Relaxed surfaces of AlNSiC (Pmn21)

Miller indices refer to the conventional cell with roughly a = 3.1 Å, b = 5.4 Å, c = 5.0 Å. A slab's termination, or an adsorbate's site, needn't be the most stable one. Unless it was free, the lattice is the bulk crystal's, which may come from another functional.

A (010) slab (6 Al, 6 C, 6 N and 6 Si atoms), relaxed in r2SCAN with the first 8 atoms held:
24
Lattice="3.0868 0 0 0 5.0368 0 0 0 28.2272" pbc="T T F"
Si 1.543 0.029 12.306
C 1.543 3.198 12.365
C 0 0.68 13.128
Si 0 2.548 13.186
N 0 3.074 14.918
Al 0 5.002 14.974
N 1.543 0.555 15.921
Al 1.543 2.483 15.865
C 1.543 3.293 7.118
Si 1.543 5.014 7.223
C 0 0.774 7.756
Si 0 2.629 7.786
N 0 3.075 9.585
Al 0 4.989 9.646
Al 1.543 2.493 10.512
N 1.543 0.559 10.566
Si 1.543 0.048 17.668
C 1.543 3.21 17.716
C 0 0.683 18.478
Si 0 2.541 18.499
N 0 3.099 20.293
Al 0 5.026 20.424
Al 1.543 2.31 20.931
N 1.543 0.575 21.215

A (110) slab (8 Al, 8 C, 8 N and 8 Si atoms), relaxed in r2SCAN:
32
Lattice="5.0368 0 0 0 6.1735 0 0 0 22.8948" pbc="T T F"
C 0.712 4.202 7.039
N 0.606 1.208 7.081
Al 2.38 1.179 7.205
Si 2.405 4.235 7.285
Si 0.082 2.689 7.821
Al 0 5.807 7.792
N 3.113 5.755 7.818
C 3.251 2.752 7.904
C 0.678 2.646 9.648
Si 2.534 2.696 9.696
N 0.55 5.84 9.696
Al 2.467 5.791 9.696
Si 0.034 1.161 10.548
N 3.077 4.198 10.52
Al 5.01 4.247 10.538
C 3.2 1.213 10.583
C 0.681 1.102 12.312
Si 2.552 1.154 12.347
Al 2.492 4.241 12.357
N 0.558 4.29 12.375
N 3.068 2.649 13.199
Al 4.985 2.697 13.199
Si 0.016 5.793 13.199
C 3.196 5.842 13.247
C 0.733 5.737 14.991
N 0.595 2.734 15.077
Al 2.518 2.681 15.103
Si 2.6 5.8 15.073
Si 4.924 4.254 15.61
Al 4.899 1.136 15.689
N 3.124 1.107 15.813
C 3.23 4.286 15.855

A (100) slab (8 Al, 8 C, 8 N and 8 Si atoms), relaxed in r2SCAN:
32
Lattice="5.0368 0 0 0 5.3464 0 0 0 24.7239" pbc="T T F"
N 0.617 0.515 6.992
C 3.246 2.276 6.967
Al 2.415 0.587 7.09
Si 4.945 2.037 7.226
Al 5.009 4.881 8.444
C 0.708 3.064 8.506
Si 2.574 3.117 8.456
N 3.083 4.841 8.475
Al 2.486 0.447 10.047
N 0.552 0.491 10.038
C 3.199 2.302 10.047
Si 0.029 2.223 10.063
C 0.683 3.054 11.592
Si 2.551 3.116 11.587
N 3.074 4.849 11.59
Al 5.003 4.899 11.584
Al 2.484 0.448 13.14
N 0.556 0.498 13.134
Si 0.032 2.23 13.137
C 3.201 2.292 13.132
C 0.68 3.045 14.677
Si 2.547 3.124 14.661
N 3.07 4.855 14.686
Al 5.004 4.899 14.676
N 0.564 0.505 16.249
C 3.226 2.282 16.218
Al 2.49 0.465 16.28
Si 0.056 2.23 16.268
Si 2.426 3.309 17.498
Al 4.934 4.759 17.634
N 3.135 4.832 17.731
C 0.727 3.071 17.757

A (130) slab (14 Al, 14 C, 14 N and 14 Si atoms), relaxed in r2SCAN:
56
Lattice="5.0368 0 0 0 10.693 0 0 0 23.291" pbc="T T F"
N 3.109 2.451 6.987
C 0.732 9.57 6.979
N 0.61 4.234 7.086
C 3.278 7.839 7.118
Al 4.867 2.617 7.209
Al 2.402 4.094 7.184
Si 5.018 7.983 7.242
Si 2.434 9.387 7.258
Al 2.487 1.567 8.488
Si 0.052 5.117 8.505
C 0.712 6.857 8.488
Si 2.573 6.884 8.526
N 3.087 10.456 8.496
Al 5.009 10.491 8.513
N 0.562 1.587 8.593
C 3.223 5.157 8.605
C 0.681 4.209 10.046
Si 0.03 2.46 10.116
Si 2.55 4.222 10.105
N 3.073 7.762 10.058
Al 5.002 7.802 10.105
N 0.55 9.618 10.143
Al 2.48 9.577 10.119
C 3.196 2.471 10.152
C 0.681 1.526 11.589
Si 2.549 1.557 11.64
N 3.079 5.094 11.598
Al 5.007 5.125 11.641
Al 2.489 6.905 11.65
N 0.56 6.936 11.693
Si 0.031 10.472 11.651
C 3.2 10.504 11.703
N 3.069 2.411 13.148
C 0.677 9.559 13.139
Al 4.998 2.452 13.172
Al 2.484 4.228 13.186
N 0.554 4.268 13.233
Si 0.032 7.808 13.186
C 3.199 7.821 13.245
Si 2.548 9.57 13.175
C 0.704 6.873 14.686
N 3.081 10.443 14.698
Al 2.491 1.538 14.778
N 0.569 1.573 14.795
Si 0.055 5.146 14.765
C 3.231 5.173 14.803
Si 2.571 6.912 14.786
Al 5.006 10.463 14.803
Si 4.953 2.643 16.033
Si 2.499 4.046 16.049
Al 4.921 7.936 16.107
Al 2.349 9.413 16.082
C 0.76 4.19 16.173
N 3.128 7.796 16.205
C 3.25 2.46 16.313
N 0.59 9.578 16.304

A (120) slab (24 Al, 24 C, 24 N and 24 Si atoms), relaxed in r2SCAN:
96
Lattice="5.0368 0 0 0 16.3338 0 0 0 26.4781" pbc="T T F"
C 0.736 14.832 6.951
Si 2.433 14.713 7.244
C 3.285 13.176 7.433
Si 5.024 13.334 7.525
N 0.593 1.49 8.095
N 0.614 9.607 8.099
Al 2.37 1.417 8.202
Al 2.406 9.49 8.223
N 3.098 16.039 8.219
Al 5.024 16.101 8.224
N 3.115 7.842 8.355
Al 4.875 8.044 8.54
C 0.714 12.457 8.957
Si 2.573 12.494 8.986
C 0.703 4.342 9.064
Si 0.072 2.646 9.289
Si 2.401 4.282 9.332
Si 0.055 10.755 9.315
C 3.239 2.671 9.386
C 3.225 10.816 9.403
Al 2.493 7.275 10.001
Al 2.472 15.432 10.024
N 0.546 15.487 10.032
N 0.569 7.314 10.102
N 3.073 13.655 10.319
N 3.1 5.503 10.367
Al 5.019 5.539 10.367
Al 5.004 13.704 10.355
C 0.671 1.998 10.999
C 0.684 10.165 11.006
Si 2.531 2.026 11.065
Si 2.553 10.19 11.058
Si 0.035 0.288 11.344
C 3.197 0.323 11.394
Si 0.035 8.464 11.421
C 3.2 8.484 11.452
Al 2.484 13.113 12.044
N 0.551 5.01 12.14
Al 2.475 4.973 12.116
N 0.558 13.154 12.08
N 3.072 3.173 12.348
Al 5.008 3.212 12.386
N 3.081 11.333 12.351
Al 5.008 11.371 12.391
C 0.682 7.837 13.049
C 0.677 15.989 12.985
Si 2.543 16.029 13.039
Si 2.55 7.877 13.087
Si 0.024 6.138 13.439
Si 0.032 14.29 13.391
C 3.201 14.33 13.429
C 3.196 6.178 13.493
Al 2.49 2.621 14.093
N 0.554 2.661 14.13
N 0.562 10.834 14.127
Al 2.49 10.796 14.087
N 3.07 0.824 14.338
Al 4.993 0.861 14.362
N 3.076 9.013 14.398
Al 5.003 9.054 14.434
C 0.681 13.683 15.026
C 0.679 5.51 15.084
Si 2.554 5.546 15.134
Si 2.553 13.703 15.057
Si 0.013 3.807 15.413
Si 0.035 11.977 15.42
C 3.19 3.835 15.479
C 3.202 12.002 15.472
N 0.581 0.33 16.111
Al 2.5 0.294 16.111
Al 2.486 8.463 16.123
N 0.554 8.512 16.159
N 3.064 6.68 16.446
N 3.087 14.853 16.376
Al 4.99 6.735 16.454
Al 5.011 14.892 16.477
Si 4.919 1.551 17.146
C 0.721 3.162 17.092
C 0.706 11.351 17.076
Si 2.59 3.188 17.189
Si 2.573 11.412 17.163
C 3.222 1.491 17.414
Si 0.055 9.673 17.492
C 3.233 9.71 17.521
Al 2.357 14.123 17.938
N 0.596 14.325 18.123
Al 4.888 4.416 18.276
N 0.579 6.128 18.259
Al 2.506 6.066 18.254
Al 4.925 12.677 18.255
N 3.112 4.343 18.383
N 3.132 12.56 18.379
Si 2.506 8.833 18.953
C 0.767 8.991 19.045
Si 4.952 7.455 19.234
C 3.254 7.335 19.528
